Relaxed structures: Pnma PtSi(101) on F-43m NiMnSb(111)

2 cells of PtSi(101) on 4 of NiMnSb(111), with [010] along [2-1-1]; the film is strained by +1.6% and −0.4% in the plane and −0.3% along its normal. The learned potential PET-MAD placed the film on the substrate, for up to three pairs of terminations. DFT then relaxed up to 6 Å on each side of the interface, with the rest of the substrate held and the rest of the film rigid, and the same atoms of each slab alone.

The interface (16 Mn, 16 Ni, 24 Pt, 16 Sb and 24 Si atoms), relaxed in r2SCAN+rVV10:
96
Lattice="0 7.185 0 -8.2965 0 0 0 0 38.4" pbc="T T F"
Sb -4.148 2.395 7.084
Sb 0 2.395 7.084
Sb -6.222 5.988 7.084
Sb -2.074 5.988 7.084
Ni -6.222 1.198 7.931
Ni -2.074 1.198 7.931
Ni -4.148 4.79 7.931
Ni 0 4.79 7.931
Mn -4.148 0 8.778
Mn 0 0 8.778
Mn -6.222 3.592 8.778
Mn -2.074 3.592 8.778
Sb -6.222 1.198 10.471
Sb -2.074 1.198 10.471
Sb -4.148 4.79 10.471
Sb 0 4.79 10.471
Ni -4.148 0 11.318
Ni 0 0 11.318
Ni -6.222 3.592 11.318
Ni -2.074 3.592 11.318
Mn -4.148 2.395 12.165
Mn 0 2.395 12.165
Mn -6.222 5.988 12.165
Mn -2.074 5.988 12.165
Sb -4.148 0 13.858
Sb 0 0 13.858
Sb -6.222 3.592 13.858
Sb -2.074 3.592 13.858
Ni -4.149 2.392 14.694
Ni -0.012 2.405 14.716
Ni -6.226 5.984 14.709
Ni -2.078 5.995 14.724
Mn -6.243 1.198 15.536
Mn -4.15 4.794 15.534
Mn -2.09 1.204 15.611
Mn -0.02 4.821 15.603
Sb -4.195 2.417 17.23
Sb -0.06 2.497 17.257
Sb -6.251 5.947 17.254
Sb -2.14 5.983 17.282
Ni -6.254 1.243 18.057
Ni -4.172 4.791 18.074
Ni -2.214 1.248 18.259
Ni -0.045 4.783 18.265
Mn -0.059 0.085 18.488
Mn -4.312 7.09 18.999
Mn -2.231 3.598 19.081
Mn -6.03 3.65 19.184
Si -6.575 1.471 20.343
Si -1.539 1.547 20.548
Pt -4.023 1.76 20.748
Pt -8.258 3.503 20.737
Pt -4.08 5.048 20.725
Si -1.638 5.239 20.941
Pt -8.232 6.931 20.947
Si -6.466 5.163 21.477
Si -4.456 7.037 22.165
Si -4.545 3.366 22.363
Si -0.986 3.399 22.93
Si -0.993 7.012 23.054
Pt -2.615 1.61 23.199
Pt -2.697 5.199 23.191
Pt -6.761 6.942 23.237
Pt -6.854 3.488 23.266
Pt -4.464 3.407 24.744
Pt -4.446 7 24.703
Si -6.141 1.603 24.841
Pt -0.262 1.624 24.754
Pt -0.348 5.229 24.777
Si -6.166 5.22 24.894
Si -2.738 1.609 25.562
Si -2.738 5.201 25.562
Si -0.659 3.427 26.343
Si -0.659 7.019 26.343
Si -5.494 3.416 27.04
Si -5.494 7.008 27.04
Pt -7.167 1.623 27.212
Pt -3.059 3.41 27.16
Pt -7.167 5.216 27.212
Pt -3.059 7.003 27.16
Pt -4.754 1.619 28.739
Pt -0.676 3.418 28.704
Pt -4.754 5.212 28.739
Pt -0.676 7.01 28.704
Si -2.279 1.62 28.969
Si -2.279 5.213 28.969
Si -7.077 1.618 29.651
Si -7.077 5.21 29.651
Si -4.987 3.414 30.585
Si -4.987 7.006 30.585
Pt -3.156 1.621 31.107
Pt -7.387 3.413 31.081
Pt -3.156 5.213 31.107
Pt -7.387 7.006 31.081
Si -1.543 3.418 31.195
Si -1.543 7.01 31.195

The strained slab of Pnma PtSi(101) alone (24 Pt and 24 Si atoms), relaxed in r2SCAN+rVV10:
48
Lattice="0 7.185 0 -8.2965 0 0 0 0 24" pbc="T T F"
Si -1.814 1.635 6.725
Si -1.814 5.228 6.725
Pt -0.243 3.429 6.831
Pt -0.243 7.021 6.831
Pt -4.246 1.645 6.925
Pt -4.246 5.237 6.925
Si -6.648 1.647 7.434
Si -6.648 5.239 7.434
Si -4.608 3.441 8.34
Si -4.608 7.034 8.34
Si -1.083 3.437 8.999
Si -1.083 7.029 8.999
Pt -6.95 3.447 9.237
Pt -6.95 7.04 9.237
Pt -2.669 1.638 9.264
Pt -2.669 5.23 9.264
Pt -0.307 1.654 10.831
Pt -4.481 3.436 10.758
Pt -0.307 5.246 10.831
Pt -4.481 7.028 10.758
Si -6.167 1.643 10.919
Si -6.167 5.235 10.919
Si -2.745 1.633 11.61
Si -2.745 5.225 11.61
Si -0.666 3.45 12.391
Si -0.666 7.043 12.391
Si -5.501 3.44 13.088
Si -5.501 7.032 13.088
Pt -3.065 3.434 13.207
Pt -3.065 7.026 13.207
Pt -7.173 1.647 13.259
Pt -7.173 5.24 13.259
Pt -4.76 1.643 14.787
Pt -0.682 3.442 14.752
Pt -4.76 5.235 14.787
Pt -0.682 7.034 14.752
Si -2.285 1.644 15.016
Si -2.285 5.237 15.016
Si -7.083 1.641 15.699
Si -7.083 5.234 15.699
Si -4.994 3.437 16.633
Si -4.994 7.03 16.633
Pt -7.393 3.437 17.129
Pt -7.393 7.03 17.129
Pt -3.162 1.645 17.155
Si -1.55 3.442 17.243
Pt -3.162 5.237 17.155
Si -1.55 7.034 17.243
